Relaxed crystal structures

Cr2Ru (Fd-3m), relaxed in r2SCAN:
{"group": "Fd-3m", "origin": 2, "cell": {"a": 6.618}, "sites": [["Cr", "16c", 0, 0, 0], ["Ru", "8b", 0.375, 0.375, 0.375]]}

Ti2Ru (I4/mmm), relaxed in r2SCAN:
{"group": "I4/mmm", "cell": {"a": 3.076, "c": 9.623}, "sites": [["Ti", "4e", 0, 0, 0.344], ["Ru", "2a", 0, 0, 0]]}
